Relaxed structures: Pm-3m ZrIr3(111) on C2/c Nb2O5(100)

2 cells of ZrIr3(111) on 2 of Nb2O5(100), with [10-1] along [001]; the film is strained by +0.8% and −0.6% in the plane and +0.1% along its normal. The learned potential PET-MAD placed the film on the substrate, for up to three pairs of terminations. DFT then relaxed up to 6 Å on each side of the interface, with the rest of the substrate held and the rest of the film rigid, and the same atoms of each slab alone.

The interface (36 Ir, 24 Nb, 60 O and 12 Zr atoms), relaxed in r2SCAN+rVV10:
132
Lattice="0 5.5447 0 -9.7361 0 0 0 0 44.8" pbc="T T F"
O -5.008 2.349 7.007
O -0.14 2.349 7.007
O -9.595 5.122 7.01
O -4.726 5.122 7.01
Nb -5.954 0.767 7.808
Nb -1.086 0.767 7.808
O -7.405 2.125 7.792
O -2.537 2.125 7.792
Nb -8.659 3.539 7.807
Nb -3.791 3.539 7.807
O -7.199 4.896 7.79
O -2.331 4.896 7.79
O -5.383 0.87 9.599
O -0.515 0.87 9.599
O -9.223 3.641 9.599
O -4.355 3.641 9.599
O -7.583 0.005 10.935
O -2.716 0.005 10.935
O -7.022 2.777 10.935
O -2.154 2.777 10.935
Nb -6.051 1.32 11.336
Nb -1.183 1.32 11.336
Nb -8.552 4.093 11.337
Nb -3.684 4.093 11.337
O -9.384 2.2 12.142
O -4.516 2.2 12.142
O -5.22 4.972 12.142
O -0.352 4.972 12.142
O -6.95 1.142 13.234
O -2.082 1.142 13.234
O -7.654 3.915 13.234
O -2.786 3.915 13.234
Nb -8.477 2.033 14.049
Nb -3.609 2.033 14.049
Nb -6.127 4.805 14.049
Nb -1.259 4.805 14.049
O -9.46 0.571 14.431
O -4.592 0.571 14.431
O -5.144 3.344 14.431
O -0.276 3.344 14.431
O -7.788 2.5 15.771
O -2.92 2.5 15.771
O -6.816 5.272 15.771
O -1.948 5.272 15.771
O -5.144 1.657 17.11
O -0.276 1.657 17.11
O -9.46 4.429 17.11
O -4.592 4.429 17.11
Nb -6.127 0.195 17.493
Nb -1.259 0.195 17.493
Nb -8.477 2.967 17.493
Nb -3.609 2.967 17.493
O -7.654 1.086 18.308
O -2.786 1.086 18.308
O -6.95 3.858 18.308
O -2.082 3.858 18.308
O -5.218 0.01 19.416
O -0.353 0.04 19.396
O -9.399 2.791 19.399
O -4.491 2.807 19.416
Nb -3.691 0.928 20.145
Nb -8.513 0.931 20.201
Nb -1.185 3.691 20.159
Nb -6.001 3.724 20.388
O -7.04 2.221 20.644
O -2.148 2.243 20.634
O -7.583 4.996 20.598
O -2.704 5.029 20.624
O -4.469 1.428 21.854
O -0.432 4.117 21.896
O -9.211 1.311 21.973
O -5.499 4.178 22.067
O -2.168 0.512 23.355
O -7.607 3.354 23.393
Nb -3.706 1.646 23.523
O -2.681 3.253 23.515
Nb -1.204 4.462 23.549
Nb -8.571 1.811 23.663
Nb -6.166 4.458 24.235
O -7.103 0.698 24.252
O -4.549 0.022 24.389
O -5.062 2.717 24.421
O -9.581 5.495 24.439
O -0.275 2.773 24.453
Ir -7.19 1.12 26.428
Zr -4.827 2.533 26.491
Ir -9.639 2.581 26.497
Ir -7.24 3.817 26.519
Zr -9.633 5.342 26.495
Ir -4.652 5.282 26.479
Ir -2.386 1.212 26.556
Ir -2.321 3.88 26.565
Ir -8.831 1.141 28.736
Ir -3.998 3.904 28.744
Zr -6.412 5.275 28.71
Ir -3.975 1.133 28.76
Ir -6.394 2.495 28.752
Zr -1.533 2.516 28.775
Ir -8.862 3.913 28.783
Ir -1.522 5.283 28.763
Ir -5.578 1.124 31.008
Ir -0.712 1.129 31.022
Zr -8.009 2.517 31.04
Ir -3.144 2.516 31.034
Ir -5.582 3.897 31.015
Ir -0.708 3.906 31.038
Ir -8 5.293 31.02
Zr -3.148 5.288 31.034
Ir -7.184 1.13 33.303
Ir -2.316 1.13 33.303
Ir -9.618 2.517 33.303
Zr -4.75 2.517 33.303
Ir -7.184 3.903 33.303
Ir -2.316 3.903 33.303
Zr -9.618 5.289 33.303
Ir -4.75 5.289 33.303
Ir -8.796 1.133 35.583
Ir -3.928 1.124 35.582
Ir -6.37 2.516 35.582
Zr -1.498 2.517 35.598
Ir -8.796 3.897 35.582
Ir -3.928 3.905 35.583
Zr -6.366 5.29 35.598
Ir -1.502 5.288 35.582
Ir -5.539 1.126 37.79
Ir -0.671 1.126 37.791
Zr -7.975 2.515 37.794
Ir -3.102 2.512 37.794
Ir -5.539 3.898 37.791
Ir -0.671 3.898 37.79
Ir -7.97 5.285 37.794
Zr -3.107 5.287 37.794

The strained slab of Pm-3m ZrIr3(111) alone (36 Ir and 12 Zr atoms), relaxed in r2SCAN+rVV10:
48
Lattice="0 5.5447 0 -9.7361 0 0 0 0 25.6" pbc="T T F"
Zr -4.871 2.363 7.114
Zr -0.003 5.136 7.114
Ir -7.298 0.965 7.193
Ir -2.429 0.99 7.193
Ir -0.019 2.363 7.192
Ir -2.43 3.737 7.193
Ir -7.297 3.763 7.193
Ir -4.887 5.136 7.192
Ir -8.922 0.959 9.375
Ir -4.054 0.996 9.375
Ir -6.449 2.364 9.377
Zr -1.608 2.364 9.399
Ir -4.054 3.732 9.375
Ir -8.922 3.768 9.375
Zr -6.476 5.136 9.399
Ir -1.581 5.136 9.377
Ir -5.651 0.979 11.658
Ir -0.783 0.976 11.658
Zr -8.087 2.364 11.665
Ir -3.22 2.364 11.657
Ir -5.652 3.749 11.658
Ir -0.783 3.751 11.658
Ir -8.088 5.136 11.657
Zr -3.219 5.136 11.665
Ir -7.263 0.978 13.936
Ir -2.394 0.978 13.936
Ir -9.697 2.364 13.936
Zr -4.829 2.364 13.936
Ir -7.263 3.75 13.936
Ir -2.394 3.75 13.936
Zr -9.697 5.137 13.936
Ir -4.829 5.137 13.936
Ir -8.874 0.98 16.216
Ir -4.006 0.972 16.216
Ir -6.448 2.364 16.216
Zr -1.576 2.365 16.232
Ir -8.874 3.744 16.216
Ir -4.006 3.753 16.216
Zr -6.444 5.137 16.232
Ir -1.58 5.136 16.216
Ir -5.617 0.974 18.424
Ir -0.749 0.973 18.425
Zr -8.053 2.363 18.428
Ir -3.18 2.36 18.427
Ir -5.617 3.746 18.425
Ir -0.749 3.746 18.424
Ir -8.048 5.132 18.427
Zr -3.185 5.135 18.428
